Relaxed point defects in RaHfO3 (Pm-3m)

Each is one defect in a periodic cell, named by the atoms that it adds and removes. Nearby atoms may have rearranged, and its site needn't be the most stable one. Unless it was free, the lattice is the bulk crystal's, which may come from another functional.

One O vacancy (Hf12O35Ra12, charge +2), loosely relaxed in r2SCAN:
59
Lattice="4.2179 8.4358 4.2179 4.2179 4.2179 -8.4358 -4.2179 8.4358 -4.2179" pbc="T T T"
O 2.023 12.714 -10.551
Hf 2.103 10.562 -10.547
O 2.035 14.762 -8.489
O 2.187 6.327 -8.387
O 2.109 10.544 -8.439
O -2.098 10.551 -8.431
Ra 0.005 12.614 -8.387
Ra 4.233 16.895 -8.4
O 2.217 4.277 -6.326
Hf 1.859 6.321 -6.334
O 2.197 8.376 -6.325
O 6.221 8.376 -6.333
Hf -2.126 10.535 -6.326
O 0 10.516 -6.3
Hf 2.118 10.529 -6.331
Hf 6.301 10.527 -6.331
O 4.213 10.553 -6.329
O 2.111 12.644 -6.328
O 6.317 12.642 -6.328
O 0.004 14.761 -6.327
Hf 2.101 14.77 -6.334
O 4.219 14.761 -6.33
O 2.122 16.884 -6.33
O 4.225 18.973 -6.328
O 2.188 6.332 -4.277
Ra 4.204 12.632 -4.255
Ra 0.007 12.679 -4.259
Ra -0.008 4.196 -4.183
Ra -0.001 8.431 -4.221
Ra 4.243 8.466 -4.18
O -2.185 10.539 -4.165
O 2.125 10.538 -4.218
O 6.328 10.545 -4.221
O 2.096 14.756 -4.231
Ra 4.188 16.9 -4.246
O -2.109 4.228 -2.113
O 2.11 4.218 -2.112
Hf 2.128 6.337 -2.115
O 0.002 6.355 -2.142
O 2.131 8.445 -2.12
O 0.058 10.544 -2.113
Hf -1.86 10.55 -2.106
Hf 2.193 10.556 -2.106
O 4.247 10.576 -2.115
Hf 6.354 10.562 -2.112
O 2.108 12.654 -2.112
O -0.028 14.732 -2.108
Hf 2.028 14.751 -2.117
O 4.161 14.763 -2.111
O 2.088 16.863 -2.105
Ra -0.002 4.262 -0.055
O 2.101 6.322 -0.011
Ra 0.03 8.402 0.022
Ra 4.22 8.436 -0.004
O 2.122 10.55 0.008
O 2.093 14.768 -0.006
Hf 2.118 10.539 2.112
O 4.216 10.546 2.104
Ra 4.199 8.404 4.177

One Ra vacancy (Hf12O36Ra11, charge -2), loosely relaxed in r2SCAN:
59
Lattice="4.2179 8.4358 4.2179 4.2179 4.2179 -8.4358 -4.2179 8.4358 -4.2179" pbc="T T T"
Ra 0 12.647 -8.466
Ra 0.007 8.44 -8.446
O 2.116 10.543 -8.446
O 2.116 14.773 -8.443
Hf 2.14 6.293 -6.371
O 4.218 6.383 -6.281
O 2.105 8.438 -6.327
Hf -2.14 10.507 -6.311
Hf 2.114 10.539 -6.346
O 4.22 10.541 -6.34
O 0.006 10.552 -6.339
O 2.118 12.655 -6.34
Hf 2.121 14.772 -6.335
O 4.222 14.767 -6.34
O 2.105 16.873 -6.331
O 4.219 18.934 -6.284
O 2.109 6.333 -4.226
Ra -0.024 8.418 -4.234
Ra 4.227 8.44 -4.235
O 2.11 10.545 -4.228
O 6.277 10.493 -4.225
O -2.048 10.603 -4.231
Ra 0.006 12.663 -4.225
Ra 4.244 12.661 -4.219
O 2.121 14.761 -4.229
O 6.276 14.814 -4.226
O 0.007 2.163 -2.169
Hf -2.144 6.358 -2.158
Hf -2.144 10.515 -2.156
O 0.006 14.712 -2.174
O 2.168 16.873 -2.173
O 2.121 4.219 -2.124
O 0.004 6.323 -2.113
Hf 2.102 6.32 -2.118
O 4.221 6.332 -2.119
O -2.053 8.437 -2.065
O 2.112 8.438 -2.118
O 4.22 10.54 -2.112
O 0.005 10.554 -2.119
Hf 2.113 10.555 -2.108
Hf 6.365 10.584 -2.145
O -2.103 12.656 -2.12
O 2.119 12.656 -2.128
O 6.276 12.656 -2.063
Hf 2.086 14.801 -2.082
O 4.222 14.763 -2.12
Ra -0.002 4.21 -0.008
O 2.11 6.323 -0.012
Ra 0.002 8.437 -0.015
Ra 4.233 8.449 0.018
O 2.108 10.549 -0.01
O 6.331 10.549 -0.011
Ra 0.009 12.667 -0.009
Ra 4.213 12.657 -0.005
O 2.162 14.713 -0.011
O 2.057 8.44 2.044
Hf 2.152 6.363 2.139
Hf 2.153 10.522 2.139
O 2.112 12.656 2.101

One Hf vacancy (Hf11O36Ra12, charge -4), loosely relaxed in r2SCAN:
59
Lattice="4.2179 8.4358 4.2179 4.2179 4.2179 -8.4358 -4.2179 8.4358 -4.2179" pbc="T T T"
Ra 0.134 12.784 -8.577
Ra 0.004 8.435 -8.439
O 2.12 10.486 -8.423
Ra 4.358 8.303 -8.293
O 2.098 14.748 -8.212
Hf -2.081 10.569 -6.39
O 0.023 10.558 -6.385
O 3.993 6.337 -6.316
Hf 2.049 6.35 -6.302
O 2.056 8.454 -6.315
Hf 2.115 10.543 -6.333
O 4.205 10.602 -6.337
O 2.098 12.633 -6.275
Hf 2.084 14.736 -6.267
O 4.219 14.751 -6.28
O 2.102 16.871 -6.283
O 4.216 18.919 -6.33
Ra 4.356 8.302 -4.357
O -2.095 10.556 -4.445
O 2.052 6.339 -4.198
O 2.167 10.53 -4.24
O 6.328 10.601 -4.217
Ra 4.22 12.652 -4.221
O 2.105 14.754 -4.155
O 6.28 14.772 -4.22
Ra -4.066 8.591 -4.067
Ra -0.139 8.567 -4.084
Ra -0.135 12.522 -4.08
O 2.122 4.236 -2.164
O 2.119 16.87 -2.158
Hf -2.104 6.245 -2.106
O 0.016 6.268 -2.102
Hf 2.105 6.326 -2.105
O 4.198 6.312 -2.054
O -2.107 8.197 -2.108
O 2.164 8.415 -2.125
O 0.228 10.531 -2.124
Hf 2.173 10.519 -2.136
O 4.285 10.535 -2.116
Hf 6.356 10.544 -2.138
O 2.158 12.653 -2.12
O 6.28 12.652 -2.103
O 0.004 14.822 -2.109
Hf 2.082 14.761 -2.083
O 4.154 14.769 -2.106
Ra -0.145 12.494 -0.153
Ra -0.137 8.566 -0.143
O 6.333 10.551 -0.067
O 2.101 6.384 -0.016
Ra 4.214 8.435 -0.001
O 2.158 10.532 -0.002
Ra 4.215 12.648 -0.001
O 2.111 14.703 -0.004
O 2.111 4.453 2.107
Hf 2.106 6.406 2.103
O 2.115 8.5 2.114
Hf 2.11 10.543 2.106
O 4.22 10.553 2.06
O 2.106 12.587 2.102

One Hf vacancy (Hf11O36Ra12, charge -3, atomic moments summing to 0.9 μB), relaxed in r2SCAN:
59
Lattice="4.2179 8.4358 4.2179 4.2179 4.2179 -8.4358 -4.2179 8.4358 -4.2179" pbc="T T T"
Ra 0.139 12.786 -8.574
Ra -0.004 8.437 -8.432
O 2.115 10.491 -8.424
O 2.095 14.75 -8.219
Hf -2.091 10.569 -6.397
O 0.014 10.561 -6.377
O 4 6.336 -6.315
Hf 2.041 6.352 -6.311
O 2.055 8.456 -6.319
Hf 2.111 10.544 -6.329
O 4.206 10.597 -6.333
O 2.101 12.632 -6.273
O -0.012 14.744 -6.28
Hf 2.093 14.735 -6.26
O 4.22 14.749 -6.283
O 2.109 16.871 -6.281
O 4.22 18.928 -6.332
Ra 4.357 8.301 -4.357
O -2.094 10.554 -4.438
O 2.063 6.342 -4.207
O 2.157 10.527 -4.232
O 6.331 10.592 -4.221
Ra 4.214 12.65 -4.214
O 2.102 14.75 -4.157
O 6.283 14.774 -4.22
Ra -4.077 8.57 -4.08
Ra -0.136 8.569 -4.083
Ra -0.137 12.519 -4.082
O 2.119 4.238 -2.166
O 2.111 16.87 -2.159
Hf -2.105 6.234 -2.108
O 0.015 6.272 -2.105
Hf 2.11 6.325 -2.11
O -2.105 8.207 -2.108
O 2.165 8.413 -2.12
O 0.22 10.532 -2.125
Hf 2.18 10.517 -2.128
O 4.282 10.532 -2.118
Hf 6.355 10.543 -2.138
O 2.157 12.653 -2.111
O 6.28 12.651 -2.111
O 0 14.812 -2.106
Hf 2.083 14.761 -2.083
O 4.156 14.773 -2.103
Ra -0.131 8.549 -0.133
O 6.337 10.555 -0.064
Ra -0.139 12.517 -0.141
O 2.106 6.378 -0.015
Ra 4.224 8.432 -0.008
O 2.155 10.53 -0.002
Ra 4.223 12.654 -0.007
O 2.108 14.712 0
Ra 0.133 4.102 0.131
O 2.108 4.444 2.105
Hf 2.108 6.416 2.105
O 2.116 8.498 2.113
Hf 2.11 10.543 2.107
O 4.218 10.555 2.061
O 2.105 12.589 2.101

One interstitial O atom (Hf12O37Ra12, charge -1, atomic moments summing to 0.9 μB), loosely relaxed in r2SCAN:
61
Lattice="4.2179 8.4358 4.2179 4.2179 4.2179 -8.4358 -4.2179 8.4358 -4.2179" pbc="T T T"
O 0 10.546 -10.513
Hf 2.105 14.768 -10.53
O 2.121 16.896 -10.46
Ra 0.141 8.44 -8.507
O 2.109 6.327 -8.405
Ra 4.234 8.425 -8.417
O 2.117 10.547 -8.412
Ra -0.012 12.644 -8.405
Ra 4.209 12.658 -8.414
O 2.109 14.764 -8.405
Ra 4.231 16.883 -8.405
O 2.099 12.631 -6.351
Hf 2.098 6.341 -6.285
O 4.21 6.332 -6.281
O -0.009 6.4 -6.295
O 2.143 8.436 -6.291
Hf -2.105 10.387 -6.292
O -0.003 10.487 -6.299
Hf 2.118 10.538 -6.316
O 4.219 10.546 -6.296
Hf 6.319 10.553 -6.276
O 6.295 12.656 -6.304
O -0.004 14.747 -6.308
Hf 2.114 14.759 -6.281
O 4.227 14.759 -6.312
Hf 6.34 14.751 -6.307
O 2.095 16.874 -6.274
O -2.119 8.44 -5.334
O 2.11 2.277 -4.22
Ra -0.002 4.218 -4.185
O 2.105 6.322 -4.186
Ra 4.226 8.432 -4.177
O 6.32 10.545 -4.18
O 2.117 10.569 -4.191
Ra 0.002 12.656 -4.189
Ra 4.205 12.666 -4.177
O 2.118 14.585 -4.232
Ra 0.136 8.453 -4.098
O -2.114 10.725 -4.143
Ra 8.298 12.652 -4.085
O 2.122 16.869 -3.04
O -2.057 4.194 -2.066
O 2.11 4.205 -2.079
Hf -2.094 6.33 -2.126
O 0.009 6.324 -2.073
Hf 2.111 6.274 -2.076
O -2.095 8.435 -2.1
O 2.108 8.437 -2.077
O 4.21 10.549 -2.084
O 0.005 10.564 -2.066
Hf 2.108 10.599 -2.08
O 2.111 12.669 -2.08
O 6.275 12.68 -2.089
O 0.005 14.822 -2.076
Hf 2.107 14.922 -2.082
Hf 6.313 10.543 -2.03
Ra 4.084 8.421 -0.059
O 2.103 6.305 0.035
O 2.114 10.552 0.029
O 2.108 14.596 0.064
O 4.229 10.472 2.139

One interstitial Ra atom (Hf12O36Ra13, charge +2), loosely relaxed in r2SCAN:
61
Lattice="4.2179 8.4358 4.2179 4.2179 4.2179 -8.4358 -4.2179 8.4358 -4.2179" pbc="T T T"
O -0.01 10.585 -10.547
Hf 2.121 14.789 -10.525
O 2.129 16.892 -10.52
O 2.126 8.391 -10.356
Hf 2.116 10.396 -10.446
O 2.115 12.697 -10.433
Ra 0.02 12.687 -8.492
Ra -0.003 8.437 -8.427
Ra 4.233 8.378 -8.409
O 2.112 10.529 -8.414
O 2.084 14.811 -8.444
Ra 4.173 16.889 -8.428
Hf -2.122 10.629 -6.469
O 4.242 10.55 -6.374
Hf 2.142 10.601 -6.384
O 2.132 12.66 -6.394
O 6.261 12.664 -6.358
Hf 2.103 14.759 -6.388
O 4.203 14.783 -6.37
Hf 6.277 14.801 -6.354
O 4.175 6.333 -6.343
Hf 2.06 6.385 -6.278
O 2.164 8.466 -6.322
O 0.01 10.544 -6.297
O 0.013 14.738 -6.32
O 2.09 16.881 -6.281
O -0.099 6.458 -6.203
Ra -2.081 8.113 -4.493
O 2.127 2.27 -4.255
Ra -0.03 12.567 -4.269
Ra 4.161 12.605 -4.288
O 2.119 14.625 -4.294
Ra 0.024 4.269 -4.202
O 2.165 6.356 -4.188
Ra 4.326 8.452 -4.218
O 6.254 10.535 -4.213
O -2.101 10.635 -4.191
O 2.247 10.626 -4.219
O 6.174 14.8 -4.172
Ra 0.789 8.595 -4.089
Ra 7.665 12.746 -4.137
O 2.086 16.973 -2.621
Hf 2.086 14.576 -2.353
O 2.132 12.622 -2.215
O -0.009 2.096 -2.07
O 2.114 4.241 -2.121
Hf 2.156 6.291 -2.054
O 0.011 6.364 -2.105
Hf 6.305 10.511 -2.064
O 0.044 10.552 -2.1
O 4.23 10.554 -2.055
O 6.196 12.708 -2.064
O 0.053 14.825 -2.058
O 2.215 8.455 -2.009
Hf 2.182 10.592 -2.011
O 2.149 6.29 0.012
Ra 0.002 8.44 -0.04
Ra 4.186 8.435 0.008
O 2.12 10.639 0.025
O 2.073 14.226 0.141
Hf 2.091 6.301 2.067

One interstitial Ra atom (Hf12O36Ra13, charge +3, atomic moments summing to 0.9 μB), loosely relaxed in r2SCAN:
61
Lattice="4.2179 8.4358 4.2179 4.2179 4.2179 -8.4358 -4.2179 8.4358 -4.2179" pbc="T T T"
O -0.004 10.592 -10.534
O 2.112 8.413 -10.391
Hf 2.125 10.434 -10.375
Ra 0.004 12.698 -8.484
O 2.091 14.764 -8.48
Ra 0.015 8.444 -8.444
Ra 4.224 8.401 -8.392
O 2.116 10.543 -8.388
Ra 4.162 16.867 -8.427
Hf -2.116 10.688 -6.452
O 4.253 10.545 -6.357
O 2.137 12.662 -6.382
Hf 2.105 14.755 -6.413
O 4.207 14.781 -6.384
Hf 6.283 14.807 -6.355
O 4.17 6.339 -6.343
Hf 2.04 6.408 -6.256
O 2.136 8.474 -6.298
O 0.011 10.575 -6.293
Hf 2.134 10.606 -6.349
O 6.28 12.664 -6.345
O 0.015 14.746 -6.337
O 2.101 16.875 -6.301
O -0.129 6.457 -6.2
Ra -2.143 8.02 -4.593
Ra -0.033 12.585 -4.275
Ra 4.174 12.594 -4.302
O 2.124 14.641 -4.325
O 2.128 2.244 -4.245
Ra 0.046 4.252 -4.197
O 2.134 6.376 -4.181
Ra 4.319 8.448 -4.22
O -2.087 10.519 -4.235
O 6.28 10.536 -4.216
O 2.235 10.615 -4.208
O 6.165 14.829 -4.17
Ra 0.686 8.617 -4.056
Ra 7.663 12.795 -4.084
O 2.115 17.011 -2.599
Hf 2.098 14.515 -2.417
O 2.134 12.602 -2.2
O -0.003 2.11 -2.062
O 2.117 4.258 -2.099
O 0.012 6.359 -2.074
O -2.1 8.43 -2.115
O 0.034 10.545 -2.102
O 4.234 10.545 -2.058
Hf 6.312 10.502 -2.066
Hf -2.091 10.559 -2.107
O -2.077 12.65 -2.127
Hf 2.153 6.318 -2.047
O 2.206 8.456 -2.012
Hf 2.192 10.569 -2.007
O 6.182 12.713 -2.043
O 0.094 14.828 -2.048
O 2.17 6.309 0.02
Ra 0.018 8.442 -0.012
Ra 4.184 8.442 -0.002
O 2.127 10.632 0.026
O 2.092 14.25 0.184
Hf 2.102 6.307 2.073

One interstitial Hf atom (Hf13O36Ra12, charge +4), loosely relaxed in r2SCAN:
61
Lattice="4.2179 8.4358 4.2179 4.2179 4.2179 -8.4358 -4.2179 8.4358 -4.2179" pbc="T T T"
Hf 2.121 10.545 -10.516
O -0.05 10.564 -10.504
Hf 2.249 14.904 -10.364
Ra 4.183 8.355 -8.46
O 2.129 10.631 -8.484
Ra 0.022 12.708 -8.527
Ra -0.008 8.458 -8.412
O 2.028 14.801 -8.394
Ra 4.204 16.962 -8.375
O 4.551 5.967 -6.871
O 2.178 8.408 -6.354
O 6.275 8.44 -6.359
O 4.186 10.533 -6.38
O 0.068 10.571 -6.448
Hf 2.125 10.587 -6.364
Hf -1.966 10.693 -6.439
O 6.167 12.665 -6.388
O 4.179 14.832 -6.359
Hf 1.977 6.315 -6.345
O 2.126 12.683 -6.296
Hf 2.039 14.782 -6.272
Hf 6.139 14.777 -6.32
O 2.067 16.862 -6.254
O -0.009 6.349 -6.222
O -1.929 8.504 -6.084
O 2.227 6.336 -4.259
Ra -0.005 4.255 -4.214
O -2.329 6.753 -4.189
Ra 0.402 8.434 -4.196
Ra 4.182 8.483 -4.173
Hf -2.613 8.945 -4.178
O 6.109 10.39 -4.202
O -1.58 10.558 -4.188
O 2.114 10.589 -4.187
Ra 7.498 12.373 -4.235
Ra 4.023 12.643 -4.187
Ra 0.061 12.702 -4.197
O 6.174 14.749 -4.221
O 2.112 14.832 -4.142
O -1.924 8.505 -2.282
O 0 6.323 -2.203
O -2.087 4.244 -2.146
O 2.114 4.244 -2.122
Hf 2.121 6.337 -2.101
O 4.207 6.335 -2.053
O 2.128 8.461 -2.057
O -0.058 14.808 -2.105
Hf 2.044 14.8 -2.079
Hf 6.234 10.449 -2.022
Hf 2.127 10.578 -2.017
O 4.187 10.552 -2.046
O 6.21 12.649 -2.044
O 2.118 12.746 -1.98
O 0.063 10.622 -1.929
O 0.346 1.774 -1.521
O 2.059 6.298 -0.028
Ra -0.009 8.427 -0.01
O 6.225 10.524 0.035
Ra 4.16 8.441 0.089
O 2.218 10.572 0.084
Hf 1.988 6.261 1.988

One interstitial Hf atom (Hf13O36Ra12, charge +3, atomic moments summing to 0.8 μB), loosely relaxed in r2SCAN:
61
Lattice="4.2179 8.4358 4.2179 4.2179 4.2179 -8.4358 -4.2179 8.4358 -4.2179" pbc="T T T"
Hf 2.16 10.491 -10.462
O -0.015 10.622 -10.533
Hf 2.261 14.908 -10.374
Ra 0.025 12.68 -8.481
Ra 4.202 8.35 -8.442
Ra 0 8.446 -8.427
O 2.129 10.556 -8.432
Ra 4.236 12.669 -8.412
O 2.052 14.821 -8.374
Ra 4.206 16.956 -8.376
O 4.52 5.897 -6.752
Hf 2.005 6.296 -6.36
O 0.028 10.51 -6.403
O 4.181 10.538 -6.368
Hf 6.202 10.473 -6.441
Hf -2.068 10.622 -6.394
Hf 2.111 10.576 -6.35
O 6.166 12.661 -6.43
Hf 6.263 14.812 -6.374
O -0.003 6.397 -6.254
O 2.213 8.389 -6.339
O 6.239 8.454 -6.327
O 2.103 12.672 -6.298
O 0.001 14.781 -6.272
Hf 2.088 14.797 -6.285
O 4.183 14.823 -6.33
O 2.092 16.887 -6.272
O -2.181 8.531 -5.994
Ra 7.578 12.449 -4.413
O 2.22 6.313 -4.261
Ra 0.009 4.231 -4.205
Ra 0.404 8.426 -4.238
Ra 4.199 8.477 -4.16
O 6.154 10.449 -4.206
O -1.788 10.611 -4.226
O 2.117 10.586 -4.196
Ra 0.047 12.684 -4.22
Ra 4.05 12.666 -4.205
O 6.215 14.759 -4.226
O -2.204 6.656 -4.116
O 2.106 14.864 -4.121
Hf -2.562 8.829 -3.834
O 2.156 4.221 -2.117
O 0.029 6.252 -2.149
Hf 2.134 6.311 -2.102
O 2.114 8.457 -2.075
Hf 2.134 10.583 -2.054
O 4.201 10.555 -2.05
O 6.227 12.647 -2.098
O -0.056 14.771 -2.099
Hf 2.033 14.805 -2.066
O -0.01 2.108 -2.02
O -1.794 8.43 -2.046
Hf 6.277 10.503 -2.05
O 0.064 10.657 -2.011
O 2.127 12.753 -1.999
O 2.074 6.283 -0.023
Ra 4.167 8.451 0.027
O 6.299 10.517 0.028
O 2.125 10.593 0.023
O 2.087 12.681 2.088

O in place of one Ra atom (Hf12O37Ra11, charge -2), loosely relaxed in r2SCAN:
60
Lattice="4.2179 8.4358 4.2179 4.2179 4.2179 -8.4358 -4.2179 8.4358 -4.2179" pbc="T T T"
Hf 2.072 10.565 -10.574
Hf 2.07 14.721 -10.577
O 2.12 8.411 -10.53
O 0.016 10.478 -10.469
O 2.158 12.642 -10.488
O 2.117 16.873 -10.519
Ra 4.156 12.635 -8.477
O 2.066 6.519 -8.379
Ra 0.017 8.433 -8.403
Ra 4.232 8.428 -8.408
O -2.089 10.536 -8.418
O 2.133 10.532 -8.415
Ra -0.011 12.639 -8.447
O 2.139 14.75 -8.416
Ra 4.23 16.861 -8.415
O -2.039 8.429 -6.36
O 0.013 6.328 -6.295
Hf 2.146 6.294 -6.345
O 2.139 8.453 -6.253
Hf -2.132 10.502 -6.283
O 0.023 10.54 -6.313
Hf 2.124 10.534 -6.301
Hf 6.388 10.528 -6.252
O 4.263 10.604 -6.297
O 2.107 12.645 -6.312
Hf 2.144 14.748 -6.31
O 4.261 14.68 -6.293
O 0.022 14.757 -6.315
O 2.155 16.836 -6.274
O 4.231 6.381 -6.244
Hf 6.391 14.76 -6.239
O 6.571 12.604 -5.462
Ra 0.021 4.215 -4.208
O -2.051 6.26 -4.198
O 2.116 6.325 -4.194
Ra -0.007 8.422 -4.208
Ra 4.227 8.42 -4.187
O 6.282 10.327 -4.16
O 2.127 10.543 -4.195
O -2.046 10.603 -4.203
Ra 0.012 12.642 -4.194
O 2.135 14.742 -4.198
Ra 4.168 12.65 -4.126
O 0.017 14.693 -2.155
O 0.015 2.159 -2.149
O 2.134 4.198 -2.127
O 0.003 6.31 -2.092
Hf 2.112 6.302 -2.072
O 2.113 8.424 -2.06
O 0.003 10.538 -2.093
Hf 2.112 10.543 -2.051
O 4.232 10.52 -2.078
Hf 6.382 10.569 -2.141
O 6.294 12.646 -2.073
O 2.122 12.654 -2.105
Hf 2.086 14.796 -2.049
O 2.122 6.21 -0.001
Ra 4.337 8.432 -0.031
O 2.115 10.638 -0.002
O 2.133 8.459 1.504

O in place of one Ra atom (Hf12O37Ra11, charge -4), loosely relaxed in r2SCAN:
60
Lattice="4.2179 8.4358 4.2179 4.2179 4.2179 -8.4358 -4.2179 8.4358 -4.2179" pbc="T T T"
Hf 2.017 10.558 -10.616
O 2.089 10.572 -8.47
Ra 4.145 12.678 -8.474
Ra 4.144 16.809 -8.487
Ra 4.066 8.541 -8.432
Ra -0.044 12.604 -8.447
O 2.073 14.732 -8.38
O 0.027 10.525 -6.497
Hf 2.147 6.242 -6.386
O 6.236 12.624 -6.37
Hf 2.105 14.752 -6.371
O -2.086 8.412 -6.311
O 2.08 8.406 -6.319
Hf 2.031 10.529 -6.332
O 4.197 10.515 -6.335
Hf 6.321 10.549 -6.309
O 2.11 12.633 -6.299
O -0.029 14.711 -6.31
O 4.19 14.744 -6.346
Hf 6.353 14.712 -6.294
O 2.072 16.841 -6.331
O 6.278 16.851 -6.33
O 4.191 18.905 -6.309
O 4.131 6.335 -6.077
Hf -2.248 10.454 -5.936
O 6.236 10.414 -4.256
O 2.066 6.211 -4.181
Ra 0.095 8.263 -4.222
Ra 4.223 8.377 -4.246
O -1.103 10.476 -4.222
O 2.086 10.516 -4.228
Ra 4.217 12.627 -4.222
Ra 0.069 12.718 -4.211
O 2.123 14.774 -4.192
O 6.206 14.792 -4.219
Ra 4.145 16.888 -4.193
Hf -2.259 10.45 -2.507
O -0.021 14.681 -2.155
O -0.023 6.293 -2.103
Hf 2.089 6.266 -2.08
O -2.091 8.406 -2.139
O 2.111 8.385 -2.121
Hf 2.052 10.514 -2.103
O 4.196 10.513 -2.123
Hf 6.321 10.542 -2.115
O 2.11 12.627 -2.124
O 6.239 12.623 -2.112
O 4.192 14.733 -2.103
Hf 2.076 14.78 -2.062
O 2.062 4.154 -1.975
O 0.035 10.514 -1.953
O 6.293 10.516 -0.082
O 0.847 1.973 -0.004
O 2.083 6.344 0
Ra 4.23 8.464 0.039
O 2.074 10.516 -0.005
Ra 4.223 12.581 0.007
O 2.144 14.643 -0.006
O 4.136 10.565 1.856
O 2.056 4.152 1.977

O in place of one Ra atom (Hf12O37Ra11, charge -1, atomic moments summing to 0.9 μB), loosely relaxed in r2SCAN:
60
Lattice="4.2179 8.4358 4.2179 4.2179 4.2179 -8.4358 -4.2179 8.4358 -4.2179" pbc="T T T"
Hf 2.064 10.595 -10.585
Hf 2.059 14.678 -10.585
O 0.008 10.485 -10.482
O 2.176 12.638 -10.468
O 2.028 6.496 -8.411
Ra 4.22 8.43 -8.418
Ra -0.028 8.454 -8.399
O 2.12 10.525 -8.427
O -2.106 10.55 -8.428
Ra -0.023 12.633 -8.43
Ra 4.189 12.642 -8.446
O 2.124 14.752 -8.422
Hf 2.137 6.291 -6.354
O -0.003 6.331 -6.304
O 4.218 6.364 -6.262
O 2.132 8.439 -6.277
Hf 6.374 10.376 -6.269
Hf -2.142 10.506 -6.288
O 0.018 10.531 -6.315
Hf 2.118 10.524 -6.324
O 4.257 10.564 -6.313
O 2.124 12.639 -6.315
Hf 2.131 14.749 -6.318
O 4.265 14.716 -6.307
O 0.02 14.757 -6.307
Hf 6.381 14.899 -6.264
O 2.133 16.844 -6.288
O 7.114 12.713 -5.39
Ra 0.028 4.231 -4.234
O -2.057 6.269 -4.206
O 2.115 6.312 -4.202
Ra 0.001 8.412 -4.229
Ra 4.199 8.399 -4.182
O 6.247 10.397 -4.206
O 2.129 10.549 -4.196
O -2.047 10.58 -4.208
Ra 0.03 12.623 -4.227
Ra 4.187 12.655 -4.152
O 2.128 14.736 -4.206
O 0.009 2.213 -2.17
O -0.003 14.646 -2.174
O 2.139 16.865 -2.158
O 2.13 4.213 -2.088
O 0.005 6.317 -2.093
Hf 2.103 6.304 -2.083
O 2.111 8.424 -2.083
O 0.001 10.529 -2.096
Hf 2.109 10.539 -2.074
O 4.224 10.519 -2.087
Hf 6.369 10.575 -2.137
O -2.118 12.609 -2.119
O 2.138 12.637 -2.096
O 6.274 12.645 -2.087
Hf 2.078 14.792 -2.06
O 2.112 6.309 0.027
Ra 4.279 8.436 -0.031
O 2.114 10.538 0.033
Ra 0.012 12.635 0.01
O 2.074 8.413 1.923
O 2.103 12.665 2.097

O in place of one Ra atom (Hf12O37Ra11, charge -3, atomic moments summing to 0.9 μB), loosely relaxed in r2SCAN:
60
Lattice="4.2179 8.4358 4.2179 4.2179 4.2179 -8.4358 -4.2179 8.4358 -4.2179" pbc="T T T"
Hf 2.022 10.556 -10.606
O 2.096 10.541 -8.458
Ra 4.171 12.657 -8.456
Ra 4.169 16.83 -8.467
Ra 4.115 8.514 -8.434
Ra -0.048 12.606 -8.449
O 2.077 14.738 -8.431
O 0.006 10.518 -6.474
Hf 2.141 6.244 -6.374
O 6.242 12.626 -6.371
Hf 2.104 14.752 -6.374
O 2.08 8.405 -6.323
Hf 2.039 10.521 -6.336
O 4.19 10.517 -6.329
Hf 6.327 10.556 -6.295
O 2.095 12.633 -6.325
O 4.191 14.741 -6.343
O 2.073 16.841 -6.335
O 6.284 16.85 -6.329
O 4.186 18.908 -6.293
O 4.146 6.345 -6.107
Hf -2.215 10.457 -6.13
O 2.058 6.242 -4.19
Ra 0.055 8.291 -4.228
Ra 4.2 8.398 -4.235
O 6.241 10.435 -4.234
O -1.278 10.518 -4.23
O 2.059 10.521 -4.226
Ra 4.212 12.633 -4.219
Ra 0.052 12.724 -4.215
O 2.108 14.757 -4.218
O 6.265 14.783 -4.219
Ra 4.165 16.859 -4.213
Hf -2.221 10.462 -2.319
O -0.023 14.686 -2.155
O -0.025 6.293 -2.104
Hf 2.08 6.273 -2.092
O 4.191 6.285 -2.109
O -2.083 8.404 -2.089
O 2.094 8.392 -2.119
Hf 2.046 10.52 -2.1
O 4.188 10.513 -2.115
Hf 6.322 10.545 -2.111
O 2.098 12.629 -2.121
O 6.242 12.619 -2.085
O 4.194 14.731 -2.115
Hf 2.068 14.78 -2.072
O 2.141 16.843 -2.138
O 2.068 4.158 -2.016
O 0.004 10.515 -1.981
O 0.993 1.849 -0.001
O 2.084 6.328 0
Ra 4.213 8.441 0.022
O 2.073 10.515 -0.007
O 6.292 10.511 -0.023
Ra 4.202 12.601 0.004
O 2.14 14.669 -0.009
O 4.153 10.57 1.887
O 2.059 4.161 2.016
Hf 2.135 10.495 2.134

O in place of one Hf atom (Hf11O37Ra12, charge -2, atomic moments summing to 1.8 μB), loosely relaxed in r2SCAN:
60
Lattice="4.2179 8.4358 4.2179 4.2179 4.2179 -8.4358 -4.2179 8.4358 -4.2179" pbc="T T T"
Hf 2.11 10.348 -10.539
O 0.049 10.605 -10.546
O 2.043 14.027 -10.535
Ra 4.045 16.682 -8.601
O 2.114 10.595 -8.474
Ra 4.229 4.303 -8.416
Ra 0.005 12.733 -8.434
Ra 4.374 8.276 -8.277
O 2.091 14.688 -8.21
Hf -2.103 10.547 -6.378
O 0.014 10.559 -6.389
Hf 2.049 6.328 -6.319
O 4.001 6.282 -6.314
O 2.068 8.457 -6.343
O 6.321 8.633 -6.328
Hf 2.118 10.555 -6.334
O 4.201 10.605 -6.35
Hf 6.319 10.572 -6.333
O 6.332 12.713 -6.32
Hf 2.077 14.727 -6.26
Hf 6.316 14.728 -6.333
O 4.221 14.752 -6.285
O 2.142 16.875 -6.295
O 6.315 16.85 -6.334
O 2.095 12.632 -6.247
O -2.105 10.502 -4.435
Ra 4.342 8.295 -4.332
O 2.044 6.342 -4.201
O -2.115 6.387 -4.167
Ra -0.011 8.523 -4.21
O 2.171 10.519 -4.247
O 6.343 10.599 -4.219
Ra 4.204 12.642 -4.199
O 6.283 14.78 -4.232
Ra 4.198 16.854 -4.198
Ra -0.131 12.51 -4.098
O 2.097 14.743 -4.145
O 2.086 4.241 -2.158
O 2.104 16.866 -2.176
Hf 2.1 6.338 -2.095
O -0.041 6.377 -2.103
O 2.184 8.414 -2.123
O -2.09 8.511 -2.103
O 0.228 10.476 -2.126
Hf 2.172 10.51 -2.135
O 4.294 10.523 -2.119
Hf 6.352 10.54 -2.143
O 6.26 12.65 -2.106
O 2.137 12.66 -2.079
O 0.001 14.815 -2.093
Hf 2.075 14.758 -2.079
O 4.157 14.781 -2.087
O 4.187 6.3 -2.047
O 6.348 10.562 -0.064
O 2.082 6.385 -0.014
Ra 4.225 8.424 -0.021
Ra -0.016 8.509 -0.019
O 2.147 10.537 0.009
Ra 4.228 12.635 -0.027
O 4.199 10.561 2.064
